Relaxed structures: P63/mmc Zr2InN(0001) on Pm-3m KTaO3(100)

10 cells of Zr2InN(0001) on 6 of KTaO3(100), with [1-100] along [011]; the film is strained by +2.9% and −1.0% in the plane and −0.7% along its normal. The learned potential PET-MAD placed the film on the substrate, for up to three pairs of terminations. DFT then relaxed up to 6 Å on each side of the interface, with the rest of the substrate held and the rest of the film rigid, and the same atoms of each slab alone.

The interface (20 In, 30 K, 20 N, 90 O, 30 Ta and 40 Zr atoms), relaxed in r2SCAN+rVV10:
230
Lattice="3.982 3.982 0 -11.9461 11.9461 0 0 0 48" pbc="T T F"
K 3.977 3.984 6.533
K -0.005 7.966 6.533
K -3.987 11.948 6.533
O -1.988 5.972 6.677
O -5.97 9.954 6.677
O -9.952 13.937 6.677
Ta 1.992 1.991 8.457
Ta -1.99 5.973 8.457
Ta -5.972 9.955 8.457
O -0.054 1.966 8.595
O -2.013 3.926 8.598
O 2.012 4.031 8.601
O -4.035 5.948 8.595
O 0.053 5.991 8.6
O -5.995 7.908 8.598
O -1.97 8.013 8.601
O -8.018 9.93 8.595
O -3.929 9.973 8.6
O -9.977 11.89 8.598
O -5.952 11.995 8.601
O -7.911 13.955 8.6
Ta -1.99 1.99 8.872
Ta -5.972 5.972 8.872
Ta -9.954 9.954 8.872
K -3.981 3.98 10.694
K 0 3.981 10.67
O 1.992 5.971 10.717
K -7.963 7.962 10.694
K -3.982 7.963 10.67
O -1.99 9.953 10.717
K -11.945 11.944 10.694
K -7.964 11.945 10.67
O -5.972 13.935 10.717
O 1.991 1.989 10.765
O -1.991 5.971 10.765
O -5.973 9.954 10.765
Ta -1.991 1.991 12.726
O 0 1.991 12.726
Ta 1.991 1.991 12.726
O -1.991 3.982 12.726
O 1.991 3.982 12.726
Ta -5.973 5.973 12.726
O -3.982 5.973 12.726
Ta -1.991 5.973 12.726
O 0 5.973 12.726
O -5.973 7.964 12.726
O -1.991 7.964 12.726
Ta -9.955 9.955 12.726
O -7.964 9.955 12.726
Ta -5.973 9.955 12.726
O -3.982 9.955 12.726
O -9.955 11.946 12.726
O -5.973 11.946 12.726
O -7.964 13.937 12.726
K 0 0 14.717
O -1.991 1.991 14.717
O 1.991 1.991 14.717
K -3.982 3.982 14.717
K 0 3.982 14.717
O -5.973 5.973 14.717
O -1.991 5.973 14.717
K -7.964 7.964 14.717
K -3.982 7.964 14.717
O -9.955 9.955 14.717
O -5.973 9.955 14.717
K -7.964 11.946 14.717
Ta -1.991 1.991 16.708
O 0 1.991 16.708
Ta 1.991 1.991 16.708
O -1.991 3.982 16.708
O 1.991 3.982 16.708
Ta -5.973 5.973 16.708
O -3.982 5.973 16.708
Ta -1.991 5.973 16.708
O 0 5.973 16.708
O -5.973 7.964 16.708
O -1.991 7.964 16.708
Ta -9.955 9.955 16.708
O -7.964 9.955 16.708
Ta -5.973 9.955 16.708
O -3.982 9.955 16.708
O -9.955 11.946 16.708
O -5.973 11.946 16.708
O -7.964 13.937 16.708
K 0 0 18.699
O -1.991 1.991 18.699
O 1.991 1.991 18.699
K -3.982 3.982 18.699
K 0 3.982 18.699
O -5.973 5.973 18.699
O -1.991 5.973 18.699
K -7.964 7.964 18.699
K -3.982 7.964 18.699
O -9.955 9.955 18.699
O -5.973 9.955 18.699
K -7.964 11.946 18.699
Ta -1.991 1.991 20.69
O 0 1.991 20.69
Ta 1.991 1.991 20.69
O -1.991 3.982 20.69
O 1.991 3.982 20.69
Ta -5.973 5.973 20.69
O -3.982 5.973 20.69
Ta -1.991 5.973 20.69
O 0 5.973 20.69
O -5.973 7.964 20.69
O -1.991 7.964 20.69
Ta -9.955 9.955 20.69
O -7.964 9.955 20.69
Ta -5.973 9.955 20.69
O -3.982 9.955 20.69
O -9.955 11.946 20.69
O -5.973 11.946 20.69
O -7.964 13.937 20.69
K 0.003 3.985 22.649
O -1.986 1.995 22.728
O 1.954 2.026 22.727
O -1.956 5.936 22.727
K -3.988 7.963 22.677
K -0.048 8.009 22.709
O -1.988 9.947 22.733
O -5.976 9.952 22.726
K -7.965 11.941 22.677
K -3.986 11.942 22.72
O -5.981 13.94 22.733
K -7.919 15.881 22.709
Ta -1.987 1.996 24.571
Ta -2.005 5.981 24.59
Ta -5.981 9.947 24.588
Ta -9.948 13.924 24.59
O -3.935 5.968 24.729
O -1.998 7.909 24.723
O -9.96 11.993 24.729
O -8.018 13.93 24.723
O -0.018 2.015 24.794
O -1.968 3.963 24.795
O 1.978 4.009 24.794
O 0.026 5.959 24.793
O -5.968 7.975 24.766
O -4.006 9.933 24.762
O -7.953 9.96 24.767
Ta -2.006 9.953 24.803
O -5.995 11.922 24.761
Ta -5.976 13.923 24.803
K 0.014 3.996 26.448
K -3.996 7.953 26.443
K -7.975 11.932 26.443
O -1.921 9.839 26.761
O -6.088 14.007 26.761
O -1.508 2.47 28.035
Zr -1.7 9.54 28.794
Zr -6.384 14.224 28.795
Zr 3.072 4.737 29.138
Zr 0.76 7.049 29.139
Zr -4.06 11.863 29.181
Zr -0.181 3.796 29.308
Zr -2.47 6.308 29.27
Zr -4.898 8.686 29.303
Zr -7.237 11.026 29.302
Zr -9.616 13.453 29.27
N 0.424 1.985 30.437
N -1.993 4.402 30.437
N 1.243 5.22 30.415
N -4.348 6.792 30.414
N -1.163 7.607 30.406
N -3.525 10.011 30.397
N -9.131 11.574 30.414
N -5.912 12.398 30.397
N -8.316 14.761 30.405
N -6.743 9.181 30.471
Zr -3.848 4.945 31.598
Zr -6.185 7.307 31.615
Zr -2.984 8.168 31.61
Zr -8.617 9.738 31.615
Zr -10.979 12.075 31.598
Zr -7.755 12.94 31.61
Zr -1.441 2.536 31.686
Zr 1.749 3.347 31.654
Zr -0.63 5.726 31.654
Zr -5.394 10.529 31.667
In -0.071 3.906 34.096
In 3.115 4.702 34.096
In -2.46 6.295 34.096
In 0.726 7.091 34.096
In -4.849 8.684 34.096
In -1.663 9.48 34.096
In -7.238 11.073 34.096
In -4.053 11.87 34.096
In -9.627 13.463 34.096
In -6.442 14.259 34.096
Zr -1.422 2.557 36.552
Zr 1.764 3.353 36.552
Zr -3.811 4.946 36.552
Zr -0.626 5.743 36.552
Zr -6.2 7.335 36.552
Zr -3.015 8.132 36.552
Zr -8.59 9.725 36.552
Zr -5.404 10.521 36.552
Zr -10.979 12.114 36.552
Zr -7.793 12.91 36.552
N 0.437 2.028 37.806
N -1.952 4.417 37.806
N 1.233 5.213 37.806
N -4.342 6.806 37.806
N -1.156 7.603 37.806
N -6.731 9.195 37.806
N -3.545 9.992 37.806
N -9.12 11.585 37.806
N -5.934 12.381 37.806
N -8.324 14.77 37.806
Zr -0.096 3.886 39.017
Zr 3.09 4.683 39.017
Zr -2.485 6.276 39.017
Zr 0.7 7.072 39.017
Zr -4.874 8.665 39.017
Zr -1.689 9.461 39.017
Zr -7.264 11.054 39.017
Zr -4.078 11.85 39.017
Zr -9.653 13.443 39.017
Zr -6.467 14.24 39.017
In -1.428 2.538 41.498
In 1.758 3.334 41.498
In -3.817 4.927 41.498
In -0.632 5.723 41.498
In -6.207 7.316 41.498
In -3.021 8.113 41.498
In -8.596 9.705 41.498
In -5.41 10.502 41.498
In -10.985 12.095 41.498
In -7.799 12.891 41.498

The strained slab of P63/mmc Zr2InN(0001) alone (20 In, 20 N and 40 Zr atoms), relaxed in r2SCAN+rVV10:
80
Lattice="3.982 3.982 0 -11.9461 11.9461 0 0 0 25.6" pbc="T T F"
Zr -0.128 3.848 6.658
Zr 3.058 4.645 6.658
Zr -2.517 6.237 6.658
Zr 0.669 7.034 6.658
Zr -4.906 8.627 6.658
Zr -1.72 9.423 6.658
Zr -7.295 11.016 6.658
Zr -4.11 11.812 6.658
Zr -9.685 13.405 6.658
Zr -6.499 14.201 6.658
N 0.397 1.984 7.89
N -1.992 4.373 7.89
N 1.193 5.17 7.89
N -4.381 6.763 7.89
N -1.196 7.559 7.89
N -6.771 9.152 7.89
N -3.585 9.948 7.89
N -9.16 11.541 7.89
N -5.974 12.338 7.89
N -8.364 14.727 7.89
Zr -1.461 2.516 9.1
Zr 1.725 3.312 9.1
Zr -3.85 4.905 9.1
Zr -0.664 5.702 9.1
Zr -6.239 7.294 9.1
Zr -3.054 8.091 9.1
Zr -8.628 9.684 9.1
Zr -5.443 10.48 9.1
Zr -11.018 12.073 9.1
Zr -7.832 12.869 9.1
In -0.111 3.865 11.561
In 3.075 4.662 11.561
In -2.5 6.255 11.561
In 0.686 7.051 11.561
In -4.889 8.644 11.561
In -1.704 9.44 11.561
In -7.279 11.033 11.561
In -4.093 11.83 11.561
In -9.668 13.422 11.561
In -6.482 14.219 11.561
Zr -1.462 2.517 14.018
Zr 1.723 3.313 14.018
Zr -3.852 4.906 14.018
Zr -0.666 5.703 14.018
Zr -6.241 7.295 14.018
Zr -3.055 8.092 14.018
Zr -8.63 9.685 14.018
Zr -5.444 10.481 14.018
Zr -11.019 12.074 14.018
Zr -7.833 12.87 14.018
N 0.397 1.988 15.271
N -1.993 4.377 15.271
N 1.193 5.173 15.271
N -4.382 6.766 15.271
N -1.196 7.562 15.271
N -6.771 9.155 15.271
N -3.585 9.952 15.271
N -9.16 11.545 15.271
N -5.975 12.341 15.271
N -8.364 14.73 15.271
Zr -0.136 3.846 16.482
Zr 3.05 4.643 16.482
Zr -2.525 6.236 16.482
Zr 0.66 7.032 16.482
Zr -4.915 8.625 16.482
Zr -1.729 9.421 16.482
Zr -7.304 11.014 16.482
Zr -4.118 11.81 16.482
Zr -9.693 13.403 16.482
Zr -6.507 14.2 16.482
In -1.468 2.498 18.964
In 1.717 3.294 18.964
In -3.857 4.887 18.964
In -0.672 5.683 18.964
In -6.247 7.276 18.964
In -3.061 8.072 18.964
In -8.636 9.665 18.964
In -5.45 10.462 18.964
In -11.025 12.055 18.964
In -7.84 12.851 18.964

The interface (20 In, 30 K, 20 N, 90 O, 30 Ta and 40 Zr atoms), relaxed in r2SCAN+rVV10:
230
Lattice="3.982 3.982 0 -11.9461 11.9461 0 0 0 48" pbc="T T F"
K 3.977 3.984 6.568
K -0.005 7.966 6.568
K -3.987 11.948 6.568
O -1.988 5.972 6.711
O -5.97 9.954 6.711
O -9.952 13.937 6.711
Ta 1.992 1.991 8.491
Ta -1.99 5.973 8.491
Ta -5.972 9.955 8.491
O -0.054 1.966 8.629
O -2.013 3.926 8.632
O 2.012 4.031 8.635
O -4.035 5.948 8.629
O 0.053 5.991 8.635
O -5.995 7.908 8.632
O -1.97 8.013 8.635
O -8.018 9.93 8.629
O -3.929 9.973 8.635
O -9.977 11.89 8.632
O -5.952 11.995 8.635
O -7.911 13.955 8.635
Ta -1.99 1.99 8.906
Ta -5.972 5.972 8.906
Ta -9.954 9.954 8.906
K -3.981 3.98 10.728
K 0 3.981 10.704
K -7.963 7.962 10.728
K -3.982 7.963 10.704
K -11.945 11.944 10.728
K -7.964 11.945 10.704
O 1.991 1.989 10.799
O -1.991 5.971 10.799
O 1.992 5.971 10.751
O -5.973 9.954 10.799
O -1.99 9.953 10.751
O -5.972 13.935 10.751
Ta -1.991 1.991 12.76
O 0 1.991 12.76
Ta 1.991 1.991 12.76
O -1.991 3.982 12.76
O 1.991 3.982 12.76
Ta -5.973 5.973 12.76
O -3.982 5.973 12.76
Ta -1.991 5.973 12.76
O 0 5.973 12.76
O -5.973 7.964 12.76
O -1.991 7.964 12.76
Ta -9.955 9.955 12.76
O -7.964 9.955 12.76
Ta -5.973 9.955 12.76
O -3.982 9.955 12.76
O -9.955 11.946 12.76
O -5.973 11.946 12.76
O -7.964 13.937 12.76
K 0 0 14.751
O -1.991 1.991 14.751
O 1.991 1.991 14.751
K -3.982 3.982 14.751
K 0 3.982 14.751
O -5.973 5.973 14.751
O -1.991 5.973 14.751
K -7.964 7.964 14.751
K -3.982 7.964 14.751
O -9.955 9.955 14.751
O -5.973 9.955 14.751
K -7.964 11.946 14.751
Ta -1.991 1.991 16.742
O 0 1.991 16.742
Ta 1.991 1.991 16.742
O -1.991 3.982 16.742
O 1.991 3.982 16.742
Ta -5.973 5.973 16.742
O -3.982 5.973 16.742
Ta -1.991 5.973 16.742
O 0 5.973 16.742
O -5.973 7.964 16.742
O -1.991 7.964 16.742
Ta -9.955 9.955 16.742
O -7.964 9.955 16.742
Ta -5.973 9.955 16.742
O -3.982 9.955 16.742
O -9.955 11.946 16.742
O -5.973 11.946 16.742
O -7.964 13.937 16.742
K 0 0 18.733
O -1.991 1.991 18.733
O 1.991 1.991 18.733
K -3.982 3.982 18.733
K 0 3.982 18.733
O -5.973 5.973 18.733
O -1.991 5.973 18.733
K -7.964 7.964 18.733
K -3.982 7.964 18.733
O -9.955 9.955 18.733
O -5.973 9.955 18.733
K -7.964 11.946 18.733
Ta -1.991 1.991 20.724
O 0 1.991 20.724
Ta 1.991 1.991 20.724
O -1.991 3.982 20.724
O 1.991 3.982 20.724
Ta -5.973 5.973 20.724
O -3.982 5.973 20.724
Ta -1.991 5.973 20.724
O 0 5.973 20.724
O -5.973 7.964 20.724
O -1.991 7.964 20.724
Ta -9.955 9.955 20.724
O -7.964 9.955 20.724
Ta -5.973 9.955 20.724
O -3.982 9.955 20.724
O -9.955 11.946 20.724
O -5.973 11.946 20.724
O -7.964 13.937 20.724
O -1.983 1.984 22.721
O 1.982 2.005 22.738
K -0.002 3.982 22.713
O -5.979 5.98 22.721
O -1.987 5.976 22.704
K -3.982 7.962 22.713
K 0 7.964 22.737
O -5.958 9.945 22.738
K -7.965 11.945 22.731
O -5.974 13.937 22.732
K 3.977 3.986 22.768
K -3.978 11.941 22.767
Ta 1.98 1.996 24.588
Ta -1.994 5.971 24.562
Ta -5.97 9.946 24.588
O -1.974 4.021 24.711
O -3.942 5.989 24.71
O -0.037 5.953 24.714
O -2.01 7.926 24.713
O 0.033 2.004 24.823
O 1.976 3.95 24.829
O -5.958 7.996 24.822
O -4.013 9.939 24.828
O -7.923 9.969 24.776
O -5.989 11.907 24.787
O -9.941 11.986 24.779
O -8.002 13.92 24.79
Ta 1.965 5.989 24.88
Ta -1.977 9.931 24.88
Ta -5.979 13.933 24.882
K -0.075 4.032 26.515
K -3.933 7.891 26.513
K -7.978 11.929 26.569
O -2.144 2.162 26.723
O -5.801 5.819 26.722
O -9.938 9.971 26.741
In -1.924 6.035 28.844
In 1.263 6.688 28.883
In -1.26 9.217 28.882
In -6.02 13.878 28.93
In -0.293 0.454 29.125
In -7.498 7.657 29.125
In -6.493 10.638 29.125
In -9.252 13.401 29.134
In 0.594 3.618 29.387
In -4.326 8.54 29.391
Zr -3.28 4.67 31.445
Zr -0.107 5.494 31.535
Zr -2.454 7.843 31.538
Zr -8.058 9.465 31.539
Zr -10.431 11.837 31.54
Zr -7.259 12.635 31.474
Zr -0.907 2.281 31.557
Zr -5.669 7.042 31.557
Zr 2.318 3.088 31.683
Zr -4.862 10.267 31.681
N 0.956 1.74 32.816
N -1.431 4.159 32.791
N 1.744 4.97 32.828
N -3.791 6.518 32.792
N -0.613 7.335 32.799
N -6.209 8.906 32.816
N -2.981 9.694 32.829
N -8.575 11.32 32.806
N -5.423 12.149 32.815
N -7.746 14.472 32.816
Zr -0.355 0.427 34.04
Zr -2.745 2.816 34.04
Zr 0.441 3.612 34.04
Zr -5.134 5.205 34.04
Zr -1.948 6.001 34.04
Zr -7.523 7.594 34.04
Zr -4.338 8.391 34.04
Zr -9.912 9.984 34.04
Zr -6.727 10.78 34.04
Zr -9.116 13.169 34.04
In -0.905 2.261 36.493
In 2.28 3.058 36.493
In -3.295 4.651 36.493
In -0.109 5.447 36.493
In -5.684 7.04 36.493
In -2.498 7.836 36.493
In -8.073 9.429 36.493
In -4.888 10.225 36.493
In -10.462 11.818 36.493
In -7.277 12.615 36.493
Zr -0.342 0.429 38.951
Zr -2.731 2.818 38.951
Zr 0.455 3.615 38.951
Zr -5.12 5.207 38.951
Zr -1.934 6.004 38.951
Zr -7.509 7.596 38.951
Zr -4.324 8.393 38.951
Zr -9.898 9.986 38.951
Zr -6.713 10.782 38.951
Zr -9.102 13.171 38.951
N 0.985 1.753 40.136
N -1.405 4.142 40.136
N 1.781 4.938 40.136
N -3.794 6.531 40.136
N -0.608 7.328 40.136
N -6.183 8.92 40.136
N -2.997 9.717 40.136
N -8.572 11.31 40.136
N -5.387 12.106 40.136
N -7.776 14.495 40.136
Zr -0.885 2.269 41.417
Zr 2.3 3.065 41.417
Zr -3.274 4.658 41.417
Zr -0.089 5.454 41.417
Zr -5.664 7.047 41.417
Zr -2.478 7.844 41.417
Zr -8.053 9.436 41.417
Zr -4.867 10.233 41.417
Zr -10.442 11.826 41.417
Zr -7.256 12.622 41.417

The strained slab of P63/mmc Zr2InN(0001) alone (20 In, 20 N and 40 Zr atoms), relaxed in r2SCAN+rVV10:
80
Lattice="3.982 3.982 0 -11.9461 11.9461 0 0 0 25.6" pbc="T T F"
In -0.318 0.462 6.625
In -2.709 2.851 6.625
In 0.479 3.646 6.625
In -5.097 5.24 6.625
In -1.91 6.035 6.625
In -7.485 7.629 6.625
In -4.3 8.425 6.625
In -9.875 10.018 6.625
In -6.689 10.815 6.625
In -9.078 13.204 6.625
Zr -0.873 2.3 9.104
Zr 2.313 3.097 9.104
Zr -3.262 4.689 9.104
Zr -0.076 5.486 9.104
Zr -5.651 7.079 9.105
Zr -2.465 7.875 9.104
Zr -8.04 9.468 9.104
Zr -4.855 10.264 9.104
Zr -10.43 11.857 9.104
Zr -7.244 12.653 9.105
N 0.982 1.766 10.362
N -1.407 4.155 10.362
N 1.779 4.951 10.362
N -3.796 6.544 10.362
N -0.61 7.34 10.362
N -6.185 8.933 10.362
N -3 9.729 10.362
N -8.575 11.322 10.362
N -5.389 12.119 10.362
N -7.778 14.508 10.362
Zr -0.35 0.434 11.586
Zr -2.739 2.823 11.586
Zr 0.447 3.62 11.586
Zr -5.128 5.212 11.586
Zr -1.942 6.009 11.586
Zr -7.517 7.602 11.586
Zr -4.332 8.398 11.586
Zr -9.906 9.991 11.586
Zr -6.721 10.787 11.586
Zr -9.11 13.177 11.586
In -0.9 2.269 14.038
In 2.286 3.065 14.038
In -3.289 4.658 14.038
In -0.103 5.454 14.038
In -5.678 7.047 14.038
In -2.493 7.843 14.038
In -8.067 9.436 14.038
In -4.882 10.233 14.038
In -10.457 11.825 14.038
In -7.271 12.622 14.038
Zr -0.336 0.436 16.496
Zr -2.725 2.825 16.496
Zr 0.461 3.622 16.496
Zr -5.114 5.215 16.496
Zr -1.928 6.011 16.496
Zr -7.503 7.604 16.496
Zr -4.318 8.4 16.496
Zr -9.893 9.993 16.496
Zr -6.707 10.79 16.496
Zr -9.096 13.179 16.496
N 0.99 1.76 17.681
N -1.399 4.149 17.681
N 1.787 4.946 17.681
N -3.788 6.538 17.681
N -0.602 7.335 17.681
N -6.177 8.928 17.681
N -2.992 9.724 17.681
N -8.566 11.317 17.681
N -5.381 12.113 17.681
N -7.77 14.503 17.681
Zr -0.879 2.276 18.962
Zr 2.306 3.072 18.962
Zr -3.268 4.665 18.962
Zr -0.083 5.462 18.962
Zr -5.658 7.054 18.962
Zr -2.472 7.851 18.962
Zr -8.047 9.444 18.962
Zr -4.861 10.24 18.962
Zr -10.436 11.833 18.962
Zr -7.251 12.629 18.962
